Relaxed surfaces of CsBi2CuSe4 (Cmc21)

Miller indices refer to the conventional cell with roughly a = 4.2 Å, b = 14.8 Å, c = 14.8 Å. A slab's termination, or an adsorbate's site, needn't be the most stable one. Unless it was free, the lattice is the bulk crystal's, which may come from another functional.

A (130) slab (16 Bi, 8 Cs, 8 Cu and 32 Se atoms), relaxed in r2SCAN+rVV10 with the first 28 atoms held:
64
Lattice="9.6627 0 0 0 15.0518 0 0 0 29.2602" pbc="T T F"
Se 0.092 9.13 12.307
Se 6.487 11.189 12.267
Se 0.144 13.363 12.352
Bi 6.939 8.411 12.657
Bi 7.114 14.234 12.808
Se 4.104 7.579 12.99
Se 4.211 0.053 13.083
Bi 1.201 6.708 13.265
Bi 1.376 0.885 13.416
Se 8.171 5.837 13.722
Se 8.223 1.604 13.767
Se 1.828 3.663 13.807
Cs 5.322 3.7 14.043
Cu 5.925 11.386 14.563
Cu 9.3 3.861 14.697
Cs 0.24 11.226 15.217
Se 7.002 9.13 15.494
Se 3.734 11.189 15.453
Se 7.054 13.363 15.539
Bi 4.186 8.411 15.844
Bi 4.361 14.234 15.995
Se 1.351 7.579 16.177
Se 1.458 0.053 16.27
Bi 8.111 6.708 16.452
Bi 8.285 0.885 16.603
Se 5.418 5.837 16.908
Se 5.47 1.604 16.953
Se 8.738 3.663 16.993
Cs 5.747 11.191 8.702
Se 9.186 11.108 9.004
Cu 1.828 11.396 9.01
Se 2.795 9.102 9.111
Se 2.973 13.424 9.137
Bi 0.184 8.418 9.668
Bi 0.482 14.206 9.76
Se 6.752 7.634 9.912
Se 6.92 0.105 10.073
Bi 4.108 6.805 10.327
Bi 4.362 0.952 10.441
Se 4.611 3.728 10.526
Cs 8.089 3.733 10.613
Se 1.291 1.634 10.731
Se 1.28 5.827 10.653
Cu 8.604 11.456 11.263
Cu 2.51 3.836 11.532
Cs 3.052 11.265 12.095
Cs 2.51 3.739 17.165
Cu 3.051 11.362 17.728
Cu 6.621 3.93 17.997
Se 4.271 9.16 18.529
Cs 7.135 11.259 18.648
Se 4.282 13.353 18.607
Se 0.95 11.253 18.734
Bi 1.2 8.478 18.82
Bi 1.454 14.331 18.934
Se 8.304 7.631 19.187
Se 8.472 0.108 19.348
Bi 5.08 6.68 19.5
Bi 5.378 0.892 19.592
Se 2.767 1.577 20.149
Se 2.589 5.898 20.123
Se 6.039 3.583 20.256
Cu 3.734 3.87 20.251
Cs 9.478 3.665 20.558

A (110) slab (12 Bi, 6 Cs, 6 Cu and 24 Se atoms), relaxed in r2SCAN+rVV10:
48
Lattice="7.6094 0 0 0 15.0518 0 0 0 27.8228" pbc="T T F"
Se 0.894 11.159 8.021
Se 2.777 5.661 8.633
Bi 1.122 8.525 8.581
Se 2.819 1.592 8.818
Bi 1.292 14.377 8.864
Cs 4.979 11.325 9.027
Cs 7.426 3.746 9.564
Cu 3.372 3.745 9.825
Se 6.422 7.817 9.82
Se 6.586 15.004 10.064
Cu 0.948 11.414 10.348
Se 2.499 9.081 10.84
Bi 3.666 6.442 11.023
Se 2.453 13.289 11.039
Bi 3.908 0.905 11.448
Se 4.675 3.569 11.761
Se 6.978 11.161 12.088
Bi 7.544 8.43 12.337
Se 1.527 5.723 12.641
Bi 0.145 14.268 12.652
Se 1.593 1.647 12.803
Cs 3.756 11.164 13.439
Cu 2.985 3.955 13.464
Se 5.294 7.512 13.881
Se 5.264 15.038 13.942
Cs 6.802 3.638 14.383
Cu 7.573 11.481 14.359
Se 1.356 9.172 15.019
Bi 2.804 6.742 15.171
Se 1.421 13.249 15.182
Bi 3.014 0.904 15.486
Se 3.581 3.635 15.735
Se 5.883 11.094 16.062
Bi 6.651 8.431 16.374
Se 0.496 5.763 16.784
Bi 6.892 13.968 16.8
Se 0.45 1.555 16.983
Cu 2 3.888 17.474
Se 3.972 7.478 17.758
Se 4.136 0.291 18.003
Cu 7.186 11.271 17.998
Cs 3.132 11.272 18.258
Cs 5.579 3.799 18.795
Bi 1.657 6.851 18.958
Se 0.13 9.118 19.005
Bi 1.826 1 19.241
Se 0.172 13.187 19.19
Se 2.054 3.633 19.802

A (001) slab (4 Bi, 2 Cs, 2 Cu and 8 Se atoms), relaxed in r2SCAN+rVV10 with the first 6 atoms held:
16
Lattice="4.211 0 0 2.1055 7.3123 0 0 0 29.4556" pbc="T T F"
Se 4.211 6.053 13.542
Cs 4.211 1.539 13.58
Cu 2.105 4.977 13.74
Se 2.105 3.485 15.716
Bi 4.211 5.224 16.587
Se 2.105 7.241 17.458
Se 4.212 3.928 8.172
Bi 2.106 2.29 9.108
Se 4.211 0.106 10.05
Bi 4.211 5.529 10.631
Se 2.105 3.569 11.508
Bi 2.106 1.817 18.336
Se 4.211 3.779 19.048
Cu 4.211 2.04 20.769
Cs 2.106 5.68 21.085
Se 2.106 1.235 21.261

A (131) slab (16 Bi, 8 Cs, 8 Cu and 32 Se atoms), relaxed in r2SCAN+rVV10 with the first 27 atoms held:
64
Lattice="9.6627 0 0 2.7527 15.3855 0 0 0 28.3523" pbc="T T F"
Se 9.754 7.763 11.93
Bi 6.939 6.987 12.124
Cs 2.993 9.871 12.094
Se 1.828 2.104 12.265
Se 4.104 6.104 12.278
Se 6.487 9.786 12.317
Bi 1.201 5.195 12.366
Cs 5.322 2.092 12.504
Se 8.171 4.248 12.632
Se 9.806 11.895 12.851
Cu 9.3 2.113 13.177
Bi 7.114 12.652 13.478
Se 4.211 13.448 13.927
Bi 11.038 14.192 14.425
Cu 5.925 9.503 14.605
Se 8.223 14.823 14.917
Se 7.002 7.103 15.048
Bi 4.186 6.327 15.242
Cs 9.903 9.211 15.212
Se 8.738 1.444 15.383
Se 1.351 5.444 15.395
Se 3.734 9.126 15.435
Bi 8.111 4.535 15.484
Cs 2.569 1.432 15.621
Se 5.418 3.588 15.75
Se 7.054 11.235 15.968
Cu 6.547 1.453 16.294
Bi 3.722 0.518 8.55
Se 1.103 0.775 8.658
Se 2.733 8.41 8.677
Cs 5.682 10.399 8.805
Se 9.095 10.366 9.067
Cu 11.408 10.605 9.136
Cs 8.108 3.023 9.243
Se 4.626 3.072 9.156
Bi 9.814 7.607 9.196
Se 6.785 6.738 9.26
Bi 4.095 5.941 9.519
Se 1.314 4.86 9.634
Se 2.947 12.54 9.655
Cu 2.375 2.521 9.842
Bi 10.116 13.145 10.423
Se 6.875 14.251 10.676
Cu 8.592 10.284 11.376
Bi 4.078 14.837 11.44
Se 8.167 0.09 11.809
Bi 4.419 12.032 16.946
Se 11.12 12.729 17.076
Bi 8.106 13.511 17.722
Cu 3.201 9.072 17.797
Se 4.274 6.496 18.015
Bi 1.305 5.578 18.143
Se 5.467 14.243 18.347
Se 8.376 4.726 18.357
Bi 5.181 3.9 18.451
Se 10.659 8.468 18.547
Se 6.083 0.788 18.55
Cu 3.784 1.009 18.608
Cs 7.13 8.499 18.601
Cs 9.465 0.844 18.963
Se 2.644 3.053 18.958
Se 4.375 10.62 19.176
Bi 10.914 11.09 19.296
Se 8.379 11.802 19.861
